Relaxed crystal structures

Ce2O2S (P-3m1), relaxed in r2SCAN:
{"group": "P-3m1", "cell": {"a": 3.993, "c": 6.889}, "sites": [["Ce", "2d", "1/3", "2/3", 0.2815], ["O", "2d", "1/3", "2/3", 0.6285], ["S", "1a", 0, 0, 0]]}

Th2GeO2 (P-3m1), relaxed in r2SCAN:
{"group": "P-3m1", "cell": {"a": 4.076, "c": 6.94}, "sites": [["Th", "2d", "1/3", "2/3", 0.2718], ["O", "2d", "1/3", "2/3", 0.6158], ["Ge", "1a", 0, 0, 0]]}

Th2Ir2C (P-3m1), relaxed in r2SCAN:
{"group": "P-3m1", "cell": {"a": 3.848, "c": 8.196}, "sites": [["Th", "2d", "1/3", "2/3", 0.1879], ["Ir", "2d", "1/3", "2/3", 0.5779], ["C", "1a", 0, 0, 0]]}

Ta2Re2Si (P-3m1), relaxed in r2SCAN:
{"group": "P-3m1", "cell": {"a": 4.319, "c": 5.384}, "sites": [["Re", "2d", "1/3", "2/3", 0.1654], ["Ta", "2d", "1/3", "2/3", 0.653], ["Si", "1a", 0, 0, 0]]}

Pa2C2Te (P-3m1), relaxed in r2SCAN:
{"group": "P-3m1", "cell": {"a": 3.984, "c": 7.448}, "sites": [["Pa", "2d", "1/3", "2/3", 0.3098], ["C", "2d", "1/3", "2/3", 0.6209], ["Te", "1a", 0, 0, 0]]}
